Relaxed surfaces of SbV7O20 (P1)

Miller indices refer to the conventional cell with roughly a = 5.3 Å, b = 10.6 Å, c = 7.3 Å, alpha = 69.1°, beta = 110.9°, gamma = 91.9°. A slab's termination, or an adsorbate's site, needn't be the most stable one. Unless it was free, the lattice is the bulk crystal's, which may come from another functional.

A (021) slab (60 O, 3 Sb and 21 V atoms), relaxed in r2SCAN+rVV10 with the first 32 atoms held:
84
Lattice="5.3028 0 0 0.4082 13.8276 0 0 0 29.2806" pbc="T T F"
O 0.346 4.272 12.034
O 3.179 11.225 12.106
O 0.595 6.9 12.327
O 3.569 13.777 12.349
O 1.144 1.775 13.019
O 2.61 5.211 13.02
O 4.103 8.733 12.982
O 3.763 2.53 13.13
O 5.494 12.212 13.084
V 5.38 3.1 13.211
O 1.365 9.305 13.19
V 2.948 9.954 13.229
V 0.321 7.794 13.614
Sb 2.749 1.052 13.936
V 2.923 5.928 14.545
O 4.478 6.638 14.556
V 0.515 12.818 14.603
O 0.404 3.762 14.746
O 1.739 7.153 14.663
O 2.138 13.389 14.699
O 4.349 0.328 14.843
O 3.323 10.565 14.771
O 5.294 8.98 15.443
O 2.322 2.18 15.489
O 2.715 4.75 15.735
O 5.55 11.603 15.77
V 4.489 10.133 16.184
V 1.381 3.473 16.306
O 0.148 2.225 16.931
O 3.026 9.099 16.86
O 0.538 4.777 17.175
O 3.276 11.727 17.152
O 3.426 2.699 6.325
O 0.49 6.309 7.238
O 3.832 13.034 7.585
O 1.32 3.704 7.72
V 2.992 3.163 7.76
O 0.361 0.759 8.019
O 1.556 10.987 8.105
O 3.962 4.528 8.239
V 0.343 5.092 8.224
O 2.9 7.373 8.304
O 4.323 10.447 8.374
V 3.147 11.676 8.437
V 4.304 0.358 8.703
O 3.3 1.76 8.866
Sb 0.611 9.948 9.48
V 3.296 7.851 9.75
O 0.826 5.57 9.833
O 5.049 8.295 9.78
O 3.108 12.261 9.97
O 2.27 9.263 10.178
O 5.171 13.586 10.339
O 2.679 3.901 10.69
O 3.033 6.568 10.855
O 5.458 11.106 10.882
V 1.902 5.152 11.231
V 4.41 12.481 11.525
O 3.535 0.365 17.735
O 1.378 13.524 17.694
O 3.809 6.609 17.847
O 1.099 7.363 17.853
O 5.27 10.051 17.887
V 5.108 0.936 17.975
O 2.431 3.193 17.973
V 2.711 7.908 17.992
V 2.914 12.734 18.358
Sb 5.44 5.862 18.716
V 5.595 10.89 19.345
O 1.882 11.459 19.328
O 4.52 12.165 19.343
V 2.794 3.866 19.455
O 4.445 4.38 19.519
O 5.285 1.457 19.603
O 1.791 5.255 19.601
O 2.931 8.535 19.596
O 2.689 13.813 20.075
O 5.094 6.932 20.314
V 1.413 1.238 20.744
O 2.425 2.772 20.719
O 5.288 9.821 20.709
V 4.256 8.374 20.808
O 0.945 0.872 22.203
O 3.682 8.2 22.255

A (010) slab (40 O, 2 Sb and 14 V atoms), relaxed in r2SCAN+rVV10 with the first 36 atoms held:
56
Lattice="5.3028 0 0 -2.6222 6.8257 0 0 0 36.4353" pbc="T T F"
O 4.011 0.951 11.968
O -0.004 3.881 12.145
O 1.448 0.511 12.255
V 5.196 0.001 12.749
V -0.273 3.884 13.805
O 3.414 3.424 14.152
O 4.987 0.01 14.424
O 0.054 5.437 14.424
O 0.795 2.811 14.607
O 2.811 1.047 15.424
V 1.031 6.336 15.731
Sb 2.399 2.947 15.767
O 1.973 4.844 16.067
O 4 3.077 16.92
O 4.736 0.459 17.05
O -0.201 5.895 17.056
O 1.38 2.433 17.36
V -0.243 1.962 17.696
V -0.432 5.791 18.749
O -2.015 5.304 19.181
O 2.565 0.487 19.407
O -0.511 1.927 19.38
O 0.723 4.752 19.437
O 2.518 2.992 20.27
V 2.244 4.535 20.548
V 3.731 1.181 20.712
O 1.914 6.667 21.003
O -1.642 4.823 21.744
O 2.268 0.927 21.921
O -0.77 2.288 21.954
O 1.098 4.383 22.031
V -0.457 3.873 22.525
V 2 0.93 23.581
O 0.383 0.47 23.927
O -0.666 3.882 24.2
O 0.445 6.683 24.382
O 0.096 1.908 7.374
V 0 2.007 8.937
O 3.663 1.598 9.458
O 0.623 3.635 9.463
O 1.121 0.89 9.664
O 0.384 6.002 10.415
V 2.635 0.725 10.656
V 1.34 4.108 10.999
O 2.259 2.831 11.279
O 2.347 5.293 11.946
O 2.287 2.451 24.225
O 2.342 4.804 25.238
V 3.503 3.469 25.481
Sb 2.021 6.772 25.56
O 4.105 1.865 25.885
O 0.95 0.165 26.615
O -1.075 4.241 26.856
O 1.039 6.252 27.165
V -0.635 5.878 27.498
O -0.895 5.936 29.044
